Relaxed surfaces of Nb5S8F2 (R3m)

Miller indices refer to the conventional cell with roughly a = 6.7 Å, c = 46.0 Å. A slab's termination, or an adsorbate's site, needn't be the most stable one. Unless it was free, the lattice is the bulk crystal's, which may come from another functional.

A (0001) slab (4 F, 10 Nb and 16 S atoms), relaxed in r2SCAN+rVV10 with the first 13 atoms held:
30
Lattice="6.6949 0 0 -3.3475 5.798 0 0 0 27.7601" pbc="T T F"
Nb 3.347 1.933 12.13
S 0 3.865 13.35
S 1.597 0.922 13.386
S 5.098 0.922 13.386
S 3.347 3.954 13.386
Nb -1.643 2.916 14.918
Nb 1.643 2.916 14.918
Nb 0 5.763 14.918
Nb 0 0 14.953
S 1.678 0.969 16.505
S 5.017 0.969 16.505
S 0 3.865 16.468
S 3.347 3.861 16.505
S 0 0 7.396
S -1.665 2.904 7.43
S 1.665 2.904 7.43
S 0 5.788 7.43
Nb 0 1.88 8.964
Nb 3.347 1.933 8.955
Nb -1.719 4.858 8.964
Nb 1.719 4.858 8.964
S 0 0 10.541
S 3.347 0.002 10.525
S 1.675 2.898 10.525
S 5.02 2.898 10.525
Nb 0 0 18.548
F 0 1.843 18.735
F -1.751 4.876 18.735
F 1.751 4.876 18.735
F 0 0 20.391
